Relaxed structures from a DFT study of a free-standing (010) film of 10 cation layers cut from β (C2/m) Ga2O3; indexed on a 12.2 × 3.0 × 5.8 Å cell, with 7 HF taken up on each face per 69 Å² cell

They can include metastable forms, forms that only their symmetry keeps from distorting, and reference structures, such as a clean host or a free molecule. Many lattices were held, and may come from another functional. Learned potentials proposed many of the starting structures, and made any amorphous part.

A film (14 F, 40 Ga, 14 H and 60 O atoms), relaxed in r2SCAN+rVV10:
128
Lattice="5.8131 0 0 2.8975 11.8942 0 0 0 32.8" pbc="T T F"
H 5.036 10.387 6.982
O 4.23 10.105 7.432
H 4.326 9.11 7.629
O 1.506 3.984 8.183
H 0.942 3.199 8.262
F 4.329 4.098 8.327
F 4.45 7.821 8.271
F 5.6 0.218 8.408
H 6.725 4.735 8.388
F 7.174 7.979 8.435
F 5.772 11.856 8.401
H 2.514 6.457 8.821
H 5.053 5.462 8.971
H 2.398 9.207 9.032
Ga 4.159 11.01 9.192
Ga 4.185 0.935 9.461
O 5.801 5.819 9.513
Ga 2.985 3.986 9.596
O 2.797 5.945 9.599
Ga 5.742 7.76 9.615
O 2.801 2.114 9.717
O 2.778 9.8 9.719
F 5.714 9.78 9.787
F 5.684 2.151 9.872
O 4.292 11.845 10.885
O 7.174 11.872 11.045
Ga 1.444 1.881 11.091
O 1.56 3.881 11.134
Ga 5.79 4.824 11.121
Ga 2.893 7.031 11.096
O 4.532 7.819 11.119
O 7.097 7.989 11.123
O 4.142 4.083 11.151
Ga 7.343 9.973 11.173
Ga 4.382 1.066 12.55
Ga 4.354 10.833 12.459
O 5.999 1.923 12.584
O 2.788 2.037 12.62
Ga 2.961 4.078 12.643
O 5.866 5.885 12.634
O 2.828 6.012 12.63
Ga 5.708 7.809 12.647
O 5.933 9.832 12.595
O 2.766 9.91 12.623
O 4.408 11.822 14.038
O 4.327 0.036 14.089
Ga 1.384 1.861 14.11
O 1.59 3.873 14.137
O 4.2 3.973 14.143
Ga 2.892 7.034 14.15
O 7.112 8.011 14.137
Ga 7.347 10.005 14.138
Ga 5.81 4.854 14.16
O 4.506 7.909 14.157
Ga 4.363 1.071 15.612
O 5.975 1.95 15.616
O 2.768 2.044 15.637
O 5.951 9.832 15.641
O 2.754 9.916 15.636
Ga 4.359 10.81 15.579
Ga 2.992 4.052 15.652
O 5.856 5.891 15.684
O 2.858 5.986 15.663
Ga 5.724 7.824 15.665
O 4.315 0.038 17.138
Ga 1.368 1.877 17.136
Ga 7.348 9.999 17.15
O 4.398 11.838 17.118
O 1.596 3.884 17.16
O 4.212 3.969 17.166
Ga 5.817 4.863 17.222
Ga 2.906 7.018 17.188
O 4.518 7.897 17.185
O 7.124 7.991 17.164
O 5.964 1.961 18.645
Ga 4.353 10.801 18.641
Ga 4.35 1.087 18.651
O 2.756 2.063 18.664
Ga 2.992 4.057 18.663
O 2.87 5.982 18.711
Ga 5.74 7.808 18.692
O 5.946 9.82 18.665
O 2.743 9.919 18.658
O 5.866 5.875 18.763
O 4.286 0.064 20.17
Ga 1.353 1.861 20.155
O 1.577 3.884 20.206
O 4.224 3.962 20.179
O 4.542 7.87 20.218
O 7.144 7.984 20.181
Ga 7.318 10.025 20.159
O 4.408 11.831 20.167
Ga 5.811 4.885 20.342
Ga 2.925 7.013 20.251
Ga 2.987 4.025 21.629
O 2.686 10.029 21.65
Ga 4.351 1.084 21.705
O 5.99 1.87 21.683
O 2.742 2.04 21.678
Ga 5.801 7.827 21.71
O 5.916 9.827 21.668
Ga 4.334 10.77 21.681
O 2.819 5.924 21.756
O 5.75 5.897 21.916
F 4.228 8.097 22.93
F 1.359 3.831 23.014
O 4.236 3.851 23.082
O 7.157 8.06 23.085
Ga 1.387 1.81 23.187
Ga 7.342 9.932 23.204
O 7.151 11.89 23.201
Ga 2.729 6.882 23.341
O 4.344 11.764 23.289
Ga 5.617 5.062 23.609
H 3.856 3.259 23.769
H 3.596 11.406 23.831
H 3.972 0.507 23.979
F 2.819 2.03 24.366
F 7.23 5.908 24.399
F 4.143 6.164 24.394
H 5.269 10.679 24.418
F 5.907 1.872 24.53
H 5.3 9.143 24.542
F 2.87 10.046 24.476
O 5.863 9.929 24.622
H 5.784 3.161 25.171
O 5.689 4.156 25.369
H 6.496 4.437 25.818

A film (14 F, 40 Ga, 14 H and 60 O atoms), relaxed in r2SCAN+rVV10:
128
Lattice="5.8131 0 0 2.8975 11.8942 0 0 0 32.3" pbc="T T F"
F 4.173 10.067 6.997
H 4.286 8.661 7.229
H 6.075 11.268 7.151
O 4.432 7.727 7.612
H 0.977 3.382 7.739
O 1.612 4.116 7.701
O 2.863 -0.001 7.815
H 3.562 7.329 7.775
F 5.612 0.247 7.853
F 4.338 4.225 7.868
H 6.907 4.923 7.911
F 7.156 8.056 7.893
H 5.146 5.401 8.451
H 2.362 9.313 8.495
Ga 4.169 11.054 8.595
Ga 4.155 0.89 8.904
O 5.848 5.836 9.019
Ga 3.018 3.95 9.134
F 2.819 5.995 9.139
Ga 5.757 7.768 9.068
O 2.803 2.113 9.233
O 2.775 9.839 9.214
F 5.709 9.755 9.287
F 5.659 2.16 9.358
O 4.282 11.853 10.351
O 7.164 11.887 10.533
Ga 1.416 1.877 10.563
O 1.577 3.909 10.618
Ga 5.808 4.851 10.627
Ga 2.885 7.083 10.649
O 4.539 7.796 10.58
O 7.091 7.984 10.604
Ga 7.332 9.996 10.646
O 4.157 4.115 10.661
Ga 4.343 10.845 11.915
Ga 4.372 1.087 12.022
O 5.989 1.95 12.066
O 2.778 2.058 12.111
Ga 2.96 4.083 12.147
O 5.869 5.904 12.139
O 2.825 6.022 12.142
Ga 5.705 7.825 12.132
O 5.922 9.833 12.073
O 2.762 9.901 12.099
O 4.399 11.829 13.506
O 4.324 0.049 13.564
Ga 1.379 1.869 13.589
O 1.587 3.888 13.632
O 4.2 3.987 13.641
O 4.502 7.921 13.644
O 7.108 8.024 13.626
Ga 7.346 10.02 13.615
Ga 5.809 4.869 13.662
Ga 2.887 7.051 13.663
Ga 4.361 1.079 15.09
O 5.973 1.958 15.098
O 2.766 2.054 15.122
Ga 2.99 4.06 15.147
O 5.95 9.847 15.123
O 2.751 9.93 15.116
Ga 4.356 10.824 15.052
O 5.854 5.909 15.181
O 2.856 5.996 15.166
Ga 5.721 7.843 15.155
O 4.314 0.052 16.621
Ga 1.367 1.888 16.618
O 1.594 3.896 16.65
Ga 7.349 10.014 16.633
O 4.397 11.849 16.595
O 4.212 3.98 16.658
Ga 5.816 4.875 16.716
Ga 2.904 7.035 16.687
O 4.515 7.915 16.676
O 7.123 8.007 16.653
Ga 4.35 1.101 18.134
O 5.965 1.973 18.128
O 2.744 9.934 18.142
Ga 4.354 10.816 18.121
O 2.756 2.076 18.151
Ga 2.991 4.07 18.154
O 2.87 5.995 18.206
Ga 5.739 7.824 18.181
O 5.947 9.835 18.152
O 5.866 5.89 18.254
Ga 1.355 1.874 19.638
Ga 7.32 10.038 19.644
O 4.289 0.078 19.655
O 1.579 3.898 19.693
O 4.225 3.975 19.668
Ga 2.926 7.026 19.745
O 4.543 7.883 19.709
O 7.145 7.997 19.67
O 4.411 11.844 19.65
Ga 5.812 4.899 19.832
Ga 2.988 4.038 21.118
O 2.69 10.04 21.134
Ga 4.353 1.1 21.188
O 5.993 1.886 21.165
O 2.744 2.054 21.163
O 2.821 5.937 21.248
Ga 5.804 7.84 21.201
O 5.92 9.84 21.155
Ga 4.337 10.782 21.163
O 5.752 5.91 21.407
F 4.232 8.11 22.423
F 1.361 3.845 22.499
O 4.238 3.863 22.57
O 7.162 8.074 22.574
O 4.257 0.011 22.683
Ga 1.39 1.822 22.669
Ga 7.346 9.948 22.689
Ga 2.732 6.895 22.833
O 4.348 11.777 22.77
Ga 5.62 5.073 23.098
H 3.858 3.27 23.257
H 3.601 11.418 23.314
H 3.979 0.522 23.463
F 2.819 2.044 23.851
F 7.232 5.921 23.889
F 4.146 6.174 23.885
H 5.275 10.697 23.903
F 5.907 1.884 24.01
H 5.306 9.161 24.03
F 2.877 10.063 23.958
O 5.869 9.947 24.108
H 5.788 3.171 24.656
O 5.695 4.165 24.855
H 6.504 4.445 25.303

A film (14 F, 40 Ga, 14 H and 60 O atoms), relaxed in r2SCAN+rVV10:
128
Lattice="5.8131 0 0 2.8975 11.8942 0 0 0 31.8" pbc="T T F"
F 4.181 10.063 7.008
H 4.295 8.657 7.241
H 6.083 11.262 7.162
O 4.442 7.723 7.624
H 0.984 3.378 7.746
O 1.618 4.113 7.709
H 3.573 7.324 7.787
O 5.768 11.888 7.826
F 5.619 0.245 7.859
F 4.341 4.228 7.872
H 6.912 4.919 7.918
F 7.164 8.054 7.904
H 5.153 5.399 8.462
H 2.369 9.31 8.504
Ga 4.175 11.052 8.605
Ga 4.163 0.888 8.911
O 5.856 5.832 9.03
Ga 3.025 3.95 9.142
F 2.824 5.993 9.149
Ga 5.767 7.764 9.08
O 2.812 2.112 9.239
O 2.781 9.838 9.222
F 5.715 9.751 9.301
F 5.667 2.158 9.365
O 4.289 11.851 10.36
O 7.171 11.885 10.54
Ga 1.427 1.876 10.57
O 1.585 3.906 10.627
Ga 5.816 4.847 10.638
O 4.547 7.79 10.591
O 7.099 7.981 10.615
O 4.163 4.114 10.67
Ga 2.892 7.079 10.661
Ga 7.339 9.993 10.655
Ga 4.35 10.843 11.924
Ga 4.381 1.085 12.028
O 5.998 1.949 12.075
O 2.788 2.057 12.12
Ga 5.711 7.821 12.144
O 5.929 9.83 12.083
O 2.769 9.899 12.108
Ga 2.968 4.081 12.159
O 5.876 5.899 12.153
O 2.832 6.02 12.155
O 4.408 11.829 13.514
O 4.331 0.046 13.569
Ga 1.386 1.869 13.599
O 1.594 3.886 13.644
O 7.114 8.021 13.638
Ga 7.351 10.015 13.622
O 4.206 3.986 13.656
Ga 5.816 4.867 13.678
Ga 2.893 7.047 13.677
O 4.51 7.914 13.657
Ga 4.367 1.079 15.092
O 5.979 1.958 15.108
O 2.773 2.054 15.134
O 5.954 9.842 15.133
O 2.757 9.927 15.122
Ga 4.362 10.823 15.059
Ga 2.996 4.06 15.164
O 5.86 5.903 15.2
O 2.861 5.994 15.181
Ga 5.726 7.836 15.169
O 4.319 0.047 16.619
Ga 1.371 1.889 16.631
Ga 7.352 10.007 16.637
O 4.403 11.85 16.6
O 1.599 3.895 16.668
O 4.216 3.98 16.678
Ga 5.82 4.876 16.741
Ga 2.91 7.026 16.708
O 4.522 7.905 16.692
O 7.129 8.001 16.666
Ga 4.352 1.101 18.123
O 5.969 1.968 18.144
O 2.749 9.934 18.144
Ga 4.359 10.814 18.122
O 2.759 2.074 18.163
Ga 2.997 4.069 18.178
O 2.875 5.994 18.232
Ga 5.743 7.817 18.201
O 5.951 9.833 18.157
O 5.867 5.883 18.286
O 4.291 0.073 19.645
Ga 7.325 10.029 19.641
O 4.42 11.847 19.647
Ga 1.358 1.874 19.656
O 1.576 3.883 19.718
O 4.229 3.953 19.693
O 4.542 7.897 19.726
O 7.145 8.005 19.68
Ga 2.926 7.033 19.773
Ga 5.81 4.897 19.876
Ga 4.352 1.133 21.139
Ga 2.986 4.046 21.146
O 2.708 10.062 21.13
O 6.007 1.844 21.21
O 2.746 2.034 21.185
Ga 5.785 7.824 21.23
O 5.943 9.854 21.173
Ga 4.361 10.795 21.162
O 2.818 5.938 21.26
O 5.75 5.905 21.44
F 4.212 8.106 22.436
F 1.363 3.805 22.499
O 4.242 3.891 22.578
O 7.17 8.06 22.561
F 4.284 0.047 22.651
Ga 1.414 1.818 22.721
Ga 7.382 9.898 22.659
O 4.401 11.78 22.771
Ga 2.708 6.836 22.889
Ga 5.636 5.106 23.195
H 3.829 3.364 23.297
H 3.697 11.347 23.338
F 2.811 2.108 23.897
F 4.164 6.193 23.941
F 2.886 10.176 23.928
H 5.456 10.866 23.882
H 5.033 1.377 24.014
O 7.228 5.942 23.974
H 5.342 9.325 24.055
O 5.976 10.06 24.092
O 5.902 1.776 24.177
H 5.755 2.711 24.56
H 1.729 5.317 24.639
F 5.642 4.117 24.792

A film (14 F, 40 Ga, 14 H and 60 O atoms), relaxed in r2SCAN+rVV10:
128
Lattice="5.8131 0 0 2.8975 11.8942 0 0 0 32.7" pbc="T T F"
H 3.557 1.672 7.025
O 4.419 1.899 7.398
H 4.397 2.883 7.593
H 7.426 8.767 7.909
O 7.078 7.872 8.03
H 2.03 7.284 8.145
F 3.017 0.027 8.343
F 1.638 3.804 8.341
F 4.285 4.229 8.285
F 3.213 11.886 8.292
F 4.215 7.945 8.37
H 5.416 5.499 8.771
H 6.356 2.696 8.989
Ga 4.598 0.902 9.125
H 3.276 8.975 9.263
Ga 4.537 10.978 9.394
O 5.865 5.959 9.506
Ga 2.947 4.084 9.595
F 2.781 6.027 9.609
Ga 5.664 7.883 9.551
O 5.911 9.755 9.642
O 5.91 2.174 9.697
O 3.019 9.825 9.677
F 3.018 2.101 9.773
O 4.452 0.047 10.809
Ga 7.331 9.993 10.945
O 1.568 0.038 10.99
Ga 5.813 4.881 11.021
Ga 1.354 1.921 11.135
O 1.6 3.91 11.083
O 4.156 4.123 11.075
O 4.523 7.82 11.121
O 7.128 7.971 11.051
Ga 2.897 7.061 11.167
Ga 4.351 1.042 12.384
O 2.78 2.064 12.546
O 5.938 9.839 12.542
O 2.723 9.952 12.501
Ga 4.344 10.813 12.476
O 5.932 1.981 12.578
Ga 3 4.071 12.621
O 5.878 5.887 12.57
O 2.834 5.992 12.646
Ga 5.743 7.826 12.593
O 4.299 0.058 13.963
Ga 7.334 10.023 14.024
O 4.384 11.845 14.024
Ga 1.359 1.878 14.086
O 1.595 3.875 14.094
O 4.208 3.982 14.122
Ga 5.821 4.862 14.094
O 4.51 7.917 14.1
O 7.122 8.015 14.084
Ga 2.901 7.041 14.158
Ga 4.351 1.074 15.499
O 2.737 9.936 15.545
O 5.956 1.964 15.58
O 2.761 2.054 15.586
Ga 2.99 4.06 15.633
O 5.854 5.903 15.614
Ga 5.72 7.838 15.604
O 5.943 9.84 15.578
Ga 4.349 10.817 15.554
O 2.853 5.992 15.664
O 4.311 0.045 17.035
Ga 1.365 1.891 17.093
O 1.587 3.894 17.12
Ga 5.807 4.871 17.145
O 4.499 7.911 17.118
O 7.116 8.001 17.113
Ga 7.345 10.007 17.066
O 4.396 11.85 17.084
O 4.194 3.99 17.154
Ga 2.893 7.022 17.2
Ga 4.359 1.095 18.539
O 5.969 1.97 18.598
O 2.767 2.069 18.615
Ga 5.714 7.826 18.613
O 5.951 9.823 18.606
O 2.751 9.93 18.577
Ga 4.364 10.811 18.606
Ga 2.978 4.077 18.674
O 5.841 5.899 18.675
O 2.842 6.006 18.736
O 4.292 0.047 20.053
Ga 1.388 1.881 20.106
O 4.475 7.93 20.121
Ga 7.356 10.02 20.078
O 4.42 11.836 20.13
O 1.582 3.894 20.157
O 4.18 4.006 20.198
Ga 5.801 4.868 20.224
O 7.137 8.013 20.153
Ga 2.894 6.991 20.316
Ga 4.355 1.116 21.532
O 5.98 1.875 21.578
O 2.773 2.026 21.649
Ga 5.71 7.87 21.563
O 5.956 9.859 21.615
O 2.699 10.072 21.624
O 5.924 5.987 21.709
Ga 4.356 10.829 21.678
Ga 2.976 4.048 21.754
O 2.995 5.996 21.89
F 7.374 8.051 22.927
O 4.477 3.88 23.022
O 4.452 8.123 23.001
F 4.239 0.083 23.09
Ga 1.308 1.939 23.149
O 1.556 3.81 23.058
Ga 7.303 10.034 23.104
O 1.51 0.014 23.193
Ga 5.995 5.033 23.306
H 4.734 3.03 23.436
Ga 3.142 6.852 23.574
H 4.899 8.646 23.709
H 3.958 11.449 23.929
F 5.673 2.001 24.33
F 4.672 5.942 24.408
F 1.56 5.977 24.353
F 5.992 9.755 24.356
F 2.826 10.179 24.416
H 3.487 1.335 24.551
O 2.723 1.925 24.669
H 3.073 2.818 24.792
H 2.94 8.832 25.107
O 2.963 7.848 25.301
H 2.102 7.621 25.675

A film (14 F, 40 Ga, 14 H and 60 O atoms), relaxed in r2SCAN+rVV10:
128
Lattice="5.8131 0 0 2.8975 11.8942 0 0 0 32.6" pbc="T T F"
H 5.148 10.22 6.975
O 4.285 9.993 7.347
H 4.306 9.009 7.538
H 1.279 3.119 7.854
O 1.629 4.013 7.973
H 6.678 4.604 8.085
F 5.493 0.002 8.242
F 4.423 7.661 8.227
F 4.494 3.941 8.314
F 7.073 8.088 8.288
F 5.689 11.862 8.296
H 3.291 6.389 8.713
H 2.35 9.197 8.94
Ga 4.109 10.987 9.077
H 5.433 2.911 9.21
Ga 4.171 0.91 9.344
O 2.843 5.929 9.449
Ga 3.043 4.003 9.494
F 5.927 5.865 9.544
Ga 5.76 7.809 9.538
O 2.796 2.133 9.589
O 5.689 2.062 9.627
O 2.798 9.716 9.65
F 5.69 9.79 9.719
O 4.255 11.841 10.763
Ga 1.377 1.894 10.896
O 7.141 11.853 10.941
O 1.579 3.918 10.994
Ga 2.893 7.01 10.963
O 4.55 7.769 11.018
O 7.107 7.981 11.029
O 4.185 4.068 11.063
Ga 5.809 4.83 11.098
Ga 7.356 9.971 11.089
Ga 4.357 10.85 12.341
Ga 4.365 1.077 12.428
O 5.987 1.938 12.454
O 2.769 2.048 12.489
Ga 2.964 4.06 12.534
O 2.83 6 12.511
O 5.928 9.829 12.496
O 2.776 9.912 12.532
O 5.874 5.901 12.576
Ga 5.707 7.823 12.563
O 4.408 11.83 13.924
O 4.326 0.049 13.978
Ga 1.374 1.862 13.98
O 1.585 3.873 14.027
O 4.198 3.968 14.04
Ga 2.887 7.028 14.033
O 7.114 8.02 14.039
Ga 7.352 10.018 14.043
Ga 5.806 4.847 14.079
O 4.497 7.914 14.061
Ga 4.361 1.075 15.511
O 2.764 2.044 15.527
O 5.975 1.953 15.506
Ga 2.986 4.045 15.544
O 5.952 9.845 15.537
O 2.751 9.935 15.542
Ga 4.359 10.82 15.468
O 5.855 5.906 15.576
O 2.856 5.983 15.551
Ga 5.721 7.843 15.569
O 4.322 0.051 17.048
Ga 1.367 1.876 17.031
O 4.398 11.843 17.009
O 1.593 3.88 17.054
O 4.212 3.96 17.053
Ga 5.813 4.86 17.089
Ga 2.902 7.024 17.073
O 4.51 7.916 17.084
O 7.125 8.008 17.059
Ga 7.351 10.012 17.063
Ga 4.353 10.814 18.534
Ga 4.365 1.083 18.576
O 5.979 1.963 18.562
O 2.765 2.053 18.564
Ga 2.995 4.049 18.554
O 5.864 5.895 18.606
O 2.871 5.979 18.591
Ga 5.734 7.834 18.596
O 5.949 9.841 18.57
O 2.742 9.936 18.578
O 4.324 0.074 20.113
Ga 1.386 1.858 20.072
O 1.599 3.885 20.098
O 4.225 3.957 20.061
Ga 5.821 4.859 20.128
Ga 2.914 7.017 20.124
O 4.526 7.894 20.122
O 7.135 7.99 20.068
Ga 7.325 10.022 20.096
O 4.4 11.828 20.074
Ga 3.003 4.063 21.533
Ga 4.319 10.71 21.549
O 6.031 1.956 21.625
O 2.796 2.079 21.578
O 2.884 5.961 21.646
Ga 5.772 7.806 21.631
O 5.916 9.819 21.565
O 2.684 9.971 21.618
Ga 4.407 1.095 21.653
O 5.809 5.867 21.671
O 4.289 3.844 23.004
O 7.11 8.008 22.992
F 4.468 11.868 22.979
Ga 1.464 1.926 23.107
O 4.403 7.897 23.057
O 7.284 11.874 23.13
O 1.533 3.943 23.163
Ga 2.783 7.015 23.205
Ga 7.239 9.92 23.166
Ga 5.723 4.968 23.267
H 4.021 3.202 23.698
H 4.728 8.406 23.822
H 3.936 0.458 23.853
H 2.072 4.343 23.894
F 2.976 1.899 24.234
F 5.798 10.001 24.387
F 6.146 1.73 24.536
F 2.786 5.777 24.493
F 2.735 9.736 24.498
F 5.758 5.81 24.786
H 3.384 10.729 25.219
H 4.905 11.065 25.181
H 0.923 0.413 25.274
O 4.068 11.4 25.625

A film (14 F, 40 Ga, 14 H and 60 O atoms), relaxed in r2SCAN+rVV10:
128
Lattice="5.8131 0 0 2.8975 11.8942 0 0 0 32.6" pbc="T T F"
H 5.191 10.239 7.005
H 1.873 4.003 7.206
O 4.318 10.02 7.357
H 4.327 9.036 7.555
O 1.414 3.979 8.055
F 4.164 3.992 8.063
H 6.637 4.751 8.099
F 4.411 7.681 8.233
F 5.58 0.108 8.252
F 7.058 8.068 8.277
F 5.757 11.864 8.313
H 3.278 6.38 8.74
H 6.024 2.576 8.857
H 2.366 9.222 8.922
Ga 4.148 11.013 9.089
Ga 4.213 0.975 9.349
Ga 3.041 3.994 9.511
F 5.87 5.838 9.528
O 2.811 5.933 9.471
Ga 5.757 7.8 9.542
O 2.799 2.13 9.619
O 2.793 9.762 9.625
O 5.701 2.174 9.68
F 5.701 9.79 9.722
O 4.285 11.837 10.784
Ga 1.4 1.887 10.925
O 7.178 11.883 10.93
O 1.598 3.923 11.015
Ga 2.892 7.008 10.983
O 4.545 7.779 11.017
O 7.108 7.987 11.021
O 4.167 4.079 11.07
Ga 5.809 4.783 11.084
Ga 7.356 9.989 11.073
Ga 4.367 1.083 12.431
Ga 4.36 10.84 12.356
O 5.986 1.951 12.459
O 2.772 2.052 12.51
O 2.829 6.014 12.536
O 5.938 9.831 12.492
O 2.774 9.91 12.522
Ga 2.96 4.077 12.552
O 5.871 5.888 12.555
Ga 5.714 7.811 12.553
O 4.407 11.834 13.931
O 4.327 0.046 13.97
Ga 1.377 1.872 13.986
O 1.585 3.882 14.039
O 7.112 8.016 14.039
Ga 7.351 10.013 14.031
O 4.194 3.982 14.059
Ga 5.805 4.857 14.078
Ga 2.89 7.035 14.061
O 4.503 7.913 14.053
Ga 4.363 1.082 15.492
O 5.976 1.96 15.505
O 2.769 2.055 15.534
O 5.952 9.842 15.533
O 2.756 9.928 15.526
Ga 4.36 10.824 15.474
Ga 2.985 4.062 15.572
O 5.852 5.907 15.583
O 2.854 5.997 15.585
Ga 5.716 7.839 15.561
O 4.322 0.044 17.016
Ga 1.376 1.889 17.027
Ga 7.354 10.006 17.038
O 4.405 11.848 17.014
O 1.591 3.896 17.064
O 4.198 3.991 17.094
Ga 5.811 4.869 17.107
Ga 2.897 7.02 17.125
O 4.501 7.917 17.073
O 7.119 8.003 17.066
Ga 4.368 1.094 18.521
O 5.98 1.969 18.54
O 2.754 9.932 18.546
Ga 4.367 10.811 18.538
O 2.775 2.069 18.559
Ga 2.984 4.078 18.612
O 5.846 5.904 18.629
Ga 5.719 7.832 18.568
O 5.958 9.829 18.56
O 2.851 6.01 18.668
O 4.302 0.063 20.044
Ga 1.4 1.873 20.047
Ga 7.356 10.033 20.045
O 1.588 3.898 20.089
O 4.188 3.999 20.14
O 4.483 7.935 20.077
O 7.132 8.013 20.107
O 4.428 11.831 20.063
Ga 5.806 4.867 20.168
Ga 2.897 7.005 20.243
Ga 4.364 1.167 21.515
O 6.006 1.871 21.529
Ga 5.714 7.856 21.526
O 2.762 2.027 21.584
O 5.962 9.857 21.578
O 2.712 10.065 21.582
Ga 4.365 10.836 21.616
Ga 2.96 4.063 21.674
O 5.893 5.962 21.669
O 2.973 6.007 21.815
O 4.472 3.776 22.918
F 7.37 8.054 22.876
O 1.562 3.82 22.98
O 4.465 8.082 22.974
O 1.549 0.017 23.128
F 4.303 0.112 23.071
Ga 1.319 1.956 23.088
Ga 7.314 10.045 23.057
Ga 5.961 4.975 23.25
Ga 3.11 6.831 23.51
H 4.15 3.374 23.741
H 4.891 8.621 23.678
H 3.98 11.464 23.859
F 4.593 5.841 24.347
F 1.5 5.98 24.287
F 6.013 9.775 24.322
F 2.846 10.164 24.366
H 3.536 1.198 24.5
O 2.946 1.97 24.544
F 6.008 1.957 24.536
H 2.931 8.808 25.043
O 2.941 7.824 25.242
H 2.488 1.946 25.393
H 2.068 7.606 25.595
